Relaxed point defects in Sc2Se3 (Fddd)

Each is one defect in a periodic cell, named by the atoms that it adds and removes. Nearby atoms may have rearranged, and its site needn't be the most stable one. Unless it was free, the lattice is the bulk crystal's, which may come from another functional.

Sn in place of one Sc atom (Sc23Se36Sn, charge +1), loosely relaxed in r2SCAN:
60
Lattice="0 -10.8796 0 0 -5.4398 11.5384 -11.5856 -5.4398 0" pbc="T T T"
Se -10.599 -12.311 0.979
Se -2.844 -12.263 1.002
Se -6.807 -12.207 1
Sc -6.742 -9.515 0.954
Se -6.725 -6.819 0.995
Se -2.927 -6.774 0.988
Se -10.64 -6.724 0.976
Sc -2.911 -4.076 0.956
Sn -10.621 -14.957 1.062
Sc -4.826 -12.233 2.836
Se -8.7 -14.95 2.892
Sc -0.984 -12.278 2.94
Sc -8.668 -12.191 2.94
Se -8.666 -9.515 2.866
Se -4.853 -9.513 2.875
Se -0.953 -9.523 2.891
Sc -8.651 -6.835 2.885
Sc -4.822 -6.795 2.89
Sc -1.003 -6.753 2.884
Se -4.799 -4.071 2.878
Se -0.984 -4.079 2.868
Se -10.57 -17.649 4.765
Sc -10.618 -14.956 4.845
Se -10.67 -12.265 4.766
Se -2.935 -12.267 4.763
Se -6.718 -12.208 4.764
Sc -6.74 -9.515 4.801
Se -6.786 -6.827 4.768
Se -2.866 -6.769 4.77
Sc -2.911 -4.078 4.805
Sc -8.691 -17.677 6.742
Sc -0.965 -6.798 6.744
Se -8.725 -14.98 6.764
Se -4.791 -14.926 6.765
Sc -4.827 -12.237 6.75
Se -8.638 -9.49 6.757
Se -4.861 -9.549 6.767
Se -0.93 -9.494 6.76
Se -1.012 -4.104 6.762
Se -10.585 -17.67 8.647
Se -6.773 -17.671 8.641
Sc -6.76 -14.941 8.629
Se -10.651 -12.242 8.645
Sc -10.615 -9.519 8.597
Sc -2.895 -9.52 8.624
Se -2.883 -6.792 8.642
Sc -10.621 -14.96 8.678
Sc -2.902 -14.942 8.673
Se -6.733 -12.231 8.651
Se -2.919 -12.233 8.654
Sc -6.749 -9.518 8.673
Sc -8.656 -17.665 10.526
Se -8.656 -14.981 10.543
Se -0.908 -14.99 10.53
Se -4.862 -14.932 10.533
Se -8.738 -9.483 10.532
Se -4.79 -9.545 10.533
Se -1 -9.487 10.541
Sc -0.998 -6.808 10.52
Sc -4.827 -12.24 10.559

Sn in place of one Sc atom (Sc23Se36Sn, atomic moments summing to 0.7 μB), relaxed in r2SCAN:
60
Lattice="0 -10.8796 0 0 -5.4398 11.5384 -11.5856 -5.4398 0" pbc="T T T"
Sc -10.624 -14.96 0.941
Se -10.567 -12.265 0.976
Se -6.777 -12.232 1.008
Se -2.881 -12.249 1.008
Sc -6.73 -9.534 0.979
Se -10.677 -6.777 0.976
Se -6.716 -6.842 0.99
Se -2.942 -6.762 0.986
Sc -2.929 -4.068 0.98
Sc -8.702 -6.81 2.828
Sc -0.961 -6.785 2.827
Se -8.726 -14.966 2.86
Sc -8.688 -12.241 2.9
Sc -4.831 -12.241 2.873
Sc -0.971 -12.235 2.901
Se -8.655 -9.527 2.866
Se -4.848 -9.521 2.898
Se -0.933 -9.51 2.864
Sc -4.827 -6.8 2.9
Se -4.811 -4.081 2.895
Se -1.004 -4.07 2.87
Se -6.806 -6.839 4.745
Se -2.854 -6.763 4.747
Se -10.584 -17.646 4.751
Sc -10.619 -14.958 4.752
Se -10.664 -12.272 4.75
Se -2.934 -12.265 4.772
Se -6.727 -12.217 4.772
Sc -6.767 -9.528 4.789
Sc -2.894 -4.073 4.787
Sc -8.667 -17.718 6.72
Se -8.67 -15.01 6.719
Sc -4.829 -12.242 6.741
Se -8.654 -9.52 6.749
Se -0.992 -9.476 6.712
Sc -0.989 -6.769 6.723
Se -1.009 -4.085 6.75
Se -4.781 -14.93 6.756
Se -4.877 -9.554 6.757
Se -10.543 -17.728 8.646
Se -6.762 -17.716 8.63
Sn -10.626 -14.958 8.601
Sc -6.708 -14.993 8.636
Se -6.734 -12.268 8.646
Se -10.697 -12.191 8.645
Se -2.924 -12.213 8.646
Sc -10.624 -9.519 8.618
Sc -2.953 -9.487 8.641
Se -2.897 -6.766 8.632
Sc -2.89 -14.93 8.667
Sc -6.772 -9.552 8.665
Se -8.576 -15.035 10.546
Se -0.94 -14.961 10.532
Se -4.83 -14.935 10.545
Se -4.832 -9.552 10.547
Se -8.721 -9.525 10.53
Se -1.086 -9.452 10.549
Sc -8.636 -17.714 10.56
Sc -4.828 -12.245 10.554
Sc -1.018 -6.773 10.561

Sn in place of one Sc atom (Sc47Se72Sn, charge -1), relaxed in r2SCAN:
120
Lattice="-7.7237 -5.4398 11.5384 7.7237 -5.4398 11.5384 3.8619 10.8796 11.5384" pbc="T T T"
Sc -0.963 -1.362 2.919
Se 1.003 -1.341 4.774
Sc 0.966 1.356 4.812
Sc 2.914 -1.405 6.743
Se 2.982 1.265 6.662
Se -1.057 1.446 6.656
Se 4.833 -1.391 8.649
Sn 0.959 1.355 8.618
Sc -2.883 -4.068 8.685
Sc 4.845 -4.085 8.686
Se 1.068 -1.483 8.656
Se -2.929 -1.344 8.661
Se 0.862 4.198 8.657
Se -4.852 -4.051 10.543
Se -0.916 -4.118 10.539
Se 6.809 -4.107 10.545
Se 2.845 6.838 10.541
Se 2.894 -4.098 10.557
Sc 2.949 -1.394 10.577
Se 3.071 1.264 10.613
Se -1.139 1.459 10.616
Sc -6.751 -4.083 12.513
Sc 0.977 -4.084 12.504
Se 1.017 -1.395 12.529
Sc 4.888 1.329 12.531
Sc -2.962 1.384 12.533
Se 0.907 4.115 12.532
Sc 0.952 6.807 12.504
Se 4.822 -1.369 12.573
Se -2.949 -1.32 12.555
Se 4.88 4.036 12.556
Se -4.858 -4.085 14.417
Se -0.925 -4.077 14.419
Se 2.863 -4.08 14.429
Se 6.799 -4.086 14.419
Sc -0.961 -1.352 14.387
Sc 6.763 -1.364 14.418
Se -1.031 1.365 14.438
Se 2.945 1.357 14.423
Sc 2.888 4.07 14.386
Se 2.855 6.795 14.418
Sc -0.966 -6.802 14.45
Sc -4.837 -1.364 14.465
Sc 2.902 -1.356 14.453
Se 6.758 1.355 14.474
Sc -0.976 4.081 14.457
Sc 6.764 4.074 14.466
Se -2.919 -6.843 16.301
Se 1.002 -6.771 16.307
Se 4.79 -6.83 16.311
Sc 0.964 -4.076 16.341
Se 0.928 -1.383 16.304
Se 8.66 -1.393 16.33
Se -2.855 -1.331 16.305
Se 4.85 -1.317 16.307
Se 0.997 4.104 16.309
Se 4.779 4.058 16.301
Sc 0.973 6.796 16.345
Sc -2.914 1.36 16.36
Sc 4.823 1.362 16.351
Sc 2.899 -6.795 18.279
Se -0.921 -4.051 18.303
Se 2.854 -4.108 18.304
Sc -0.967 -1.364 18.276
Sc 6.741 -1.32 18.28
Se -1.01 1.33 18.316
Se -4.806 1.392 18.323
Se 2.911 1.384 18.307
Se 6.696 1.379 18.307
Sc 2.891 4.073 18.274
Se -0.92 6.829 18.313
Se 2.869 6.76 18.311
Se 6.827 6.776 18.305
Se 1.004 -6.807 20.193
Sc -2.878 -4.117 20.188
Sc 0.967 -4.082 20.21
Sc 4.811 -4.046 20.189
Se -2.863 -1.379 20.197
Se 0.929 -1.356 20.191
Se 4.821 -1.332 20.184
Sc -2.909 1.344 20.226
Sc 0.955 1.362 20.17
Sc 4.813 1.362 20.22
Sc 8.65 1.405 20.173
Se -2.928 4.071 20.203
Se 0.997 4.086 20.197
Se 4.784 4.06 20.195
Se 8.731 4.097 20.201
Sc 4.866 6.751 20.168
Sc 2.893 -6.797 22.117
Se -0.957 -4.055 22.088
Se 2.889 -4.111 22.087
Sc -0.964 -1.368 22.116
Sc 6.705 -1.326 22.114
Se -0.937 1.328 22.085
Se 2.847 1.386 22.081
Se 6.759 1.381 22.097
Sc 2.892 4.077 22.116
Sc 10.623 4.083 22.12
Se 1.002 -6.834 24.09
Se 4.83 -1.355 24.114
Se 0.927 -1.333 24.088
Sc 0.964 1.357 24.052
Se -2.93 4.101 24.085
Se 1 4.051 24.079
Se 4.792 4.102 24.08
Se 8.727 4.06 24.085
Sc -0.962 4.078 25.941
Sc 6.758 4.084 25.937
Se 2.891 -4.078 26.011
Sc 2.884 -1.36 25.957
Se -0.928 1.357 25.97
Se 2.866 1.358 25.962
Se 6.793 1.365 25.975
Se 4.791 -1.388 27.861
Se 0.999 -1.338 27.869
Sc 0.975 1.353 27.884
Sc 2.903 -1.362 29.822
Se 2.882 1.329 29.846
Sc 4.838 1.354 31.71

Sn in place of one Sc atom (Sc23Se36Sn, charge +1), relaxed in HSE06:
60
Lattice="0 -10.8796 0 0 -5.4398 11.5384 -11.5856 -5.4398 0" pbc="T T T"
Sc -10.621 -14.957 0.961
Se -10.572 -12.27 0.986
Se -2.864 -12.283 1.006
Se -6.787 -12.191 1.006
Sc -6.739 -9.504 1.018
Se -10.668 -6.767 0.988
Se -6.716 -6.83 1.006
Se -2.935 -6.768 1.005
Sc -2.912 -4.092 1.016
Sc -8.698 -6.804 2.846
Sc -0.955 -6.797 2.847
Se -8.708 -14.958 2.867
Sc -8.692 -12.232 2.902
Sc -4.824 -12.241 2.876
Sc -0.96 -12.247 2.903
Se -8.657 -9.519 2.885
Se -4.851 -9.519 2.899
Se -0.946 -9.521 2.872
Sc -4.825 -6.801 2.908
Se -4.8 -4.084 2.897
Se -0.996 -4.083 2.886
Sc -10.616 -14.957 4.708
Se -10.576 -17.637 4.76
Se -10.665 -12.278 4.762
Se -2.93 -12.272 4.768
Se -6.723 -12.207 4.764
Sc -6.763 -9.524 4.791
Se -6.8 -6.828 4.76
Se -2.854 -6.772 4.759
Sc -2.888 -4.074 4.791
Sc -8.651 -17.711 6.718
Sc -4.827 -12.241 6.74
Sc -1.003 -6.77 6.719
Se -8.73 -14.98 6.784
Se -4.781 -14.931 6.761
Se -4.869 -9.551 6.76
Se -8.648 -9.495 6.778
Se -0.92 -9.501 6.786
Se -1.005 -4.103 6.778
Se -6.768 -17.7 8.643
Sn -10.618 -14.96 8.637
Sc -6.682 -14.977 8.623
Sc -10.62 -9.519 8.626
Sc -2.975 -9.504 8.629
Se -2.885 -6.782 8.644
Se -10.54 -17.689 8.651
Sc -2.896 -14.944 8.682
Se -6.719 -12.255 8.653
Se -10.699 -12.233 8.651
Se -2.934 -12.227 8.653
Sc -6.756 -9.539 8.68
Se -8.638 -15.021 10.49
Se -0.925 -14.978 10.529
Se -8.729 -9.511 10.526
Se -1.02 -9.467 10.491
Sc -8.642 -17.717 10.573
Se -4.864 -14.933 10.557
Sc -4.826 -12.241 10.568
Se -4.795 -9.549 10.559
Sc -1.011 -6.772 10.575

Sn in place of one Sc atom (Sc23Se36Sn, atomic moments summing to 0.7 μB), relaxed in HSE06:
60
Lattice="0 -10.8796 0 0 -5.4398 11.5384 -11.5856 -5.4398 0" pbc="T T T"
Sc -10.622 -14.957 0.955
Se -10.575 -12.267 0.983
Se -2.885 -12.252 1.016
Se -6.774 -12.225 1.012
Sc -6.724 -9.531 0.99
Se -10.669 -6.768 0.982
Se -6.722 -6.84 1
Se -2.936 -6.758 1.003
Sc -2.937 -4.066 0.986
Sc -8.701 -6.812 2.84
Sc -0.958 -6.791 2.842
Se -8.713 -14.967 2.858
Sc -8.689 -12.243 2.891
Sc -4.833 -12.242 2.876
Sc -0.967 -12.238 2.892
Se -8.653 -9.529 2.871
Se -4.84 -9.523 2.903
Se -0.946 -9.515 2.858
Sc -4.831 -6.801 2.896
Se -4.816 -4.083 2.903
Se -1.011 -4.075 2.87
Se -10.587 -17.646 4.749
Sc -10.621 -14.959 4.732
Se -6.8 -6.837 4.743
Se -2.863 -6.765 4.739
Se -10.655 -12.274 4.751
Se -2.929 -12.272 4.76
Se -6.733 -12.211 4.761
Sc -6.764 -9.524 4.783
Sc -2.894 -4.078 4.787
Sc -8.665 -17.716 6.715
Se -8.665 -15.013 6.702
Sc -4.83 -12.238 6.729
Se -0.993 -9.461 6.708
Sc -0.995 -6.76 6.712
Se -4.778 -14.923 6.763
Se -4.883 -9.554 6.761
Se -8.65 -9.513 6.753
Se -1.005 -4.083 6.754
Se -10.528 -17.736 8.642
Se -6.774 -17.712 8.633
Sn -10.62 -14.963 8.587
Sc -6.71 -14.992 8.634
Se -6.713 -12.265 8.648
Se -10.72 -12.193 8.642
Se -2.944 -12.225 8.646
Sc -10.623 -9.521 8.619
Sc -2.958 -9.497 8.638
Se -2.881 -6.779 8.633
Sc -2.884 -14.94 8.666
Sc -6.773 -9.55 8.666
Se -8.564 -15.041 10.543
Se -0.932 -14.966 10.532
Se -4.833 -14.928 10.538
Se -4.833 -9.552 10.542
Se -8.726 -9.518 10.53
Se -1.095 -9.444 10.539
Sc -8.643 -17.711 10.566
Sc -4.828 -12.24 10.569
Sc -1.018 -6.772 10.571

Sn in place of one Sc atom (Sc23Se36Sn, charge -1), relaxed in HSE06:
60
Lattice="0 -10.8796 0 0 -5.4398 11.5384 -11.5856 -5.4398 0" pbc="T T T"
Sc -10.628 -14.96 0.943
Se -10.564 -12.269 0.987
Se -6.771 -12.25 1.027
Se -2.895 -12.225 1.026
Sc -6.695 -9.554 0.98
Se -6.715 -6.855 0.998
Se -10.69 -6.771 0.985
Se -2.955 -6.745 0.994
Sc -2.977 -4.04 0.982
Sc -8.706 -6.817 2.83
Sc -0.969 -6.781 2.829
Se -8.744 -14.975 2.858
Sc -8.686 -12.252 2.902
Sc -4.838 -12.24 2.88
Sc -0.982 -12.229 2.902
Se -8.642 -9.537 2.859
Se -4.834 -9.525 2.92
Se -0.924 -9.506 2.857
Sc -4.833 -6.798 2.902
Se -4.839 -4.078 2.919
Se -1.025 -4.064 2.862
Se -10.591 -17.648 4.741
Se -10.667 -12.271 4.74
Se -6.81 -6.854 4.729
Se -2.859 -6.742 4.733
Sc -10.626 -14.958 4.791
Se -2.942 -12.264 4.769
Se -6.73 -12.214 4.772
Sc -6.772 -9.526 4.788
Sc -2.901 -4.07 4.787
Se -8.608 -15.057 6.647
Se -1.064 -9.428 6.642
Sc -8.68 -17.718 6.727
Sc -4.832 -12.242 6.742
Se -8.652 -9.531 6.739
Sc -0.981 -6.768 6.733
Se -1.022 -4.076 6.737
Se -4.769 -14.921 6.765
Se -4.899 -9.563 6.765
Se -10.522 -17.782 8.641
Se -6.769 -17.726 8.627
Sn -10.63 -14.962 8.604
Sc -6.738 -15.005 8.633
Se -6.729 -12.274 8.644
Se -2.937 -12.199 8.646
Se -10.723 -12.145 8.643
Sc -10.631 -9.523 8.619
Sc -2.933 -9.47 8.634
Se -2.899 -6.75 8.627
Sc -2.882 -14.918 8.662
Sc -6.788 -9.559 8.66
Se -0.952 -14.952 10.541
Se -4.817 -14.928 10.524
Se -4.852 -9.562 10.525
Se -8.721 -9.526 10.537
Sc -8.642 -17.709 10.553
Se -8.493 -15.06 10.595
Sc -4.833 -12.246 10.554
Se -1.173 -9.421 10.596
Sc -1.024 -6.769 10.553
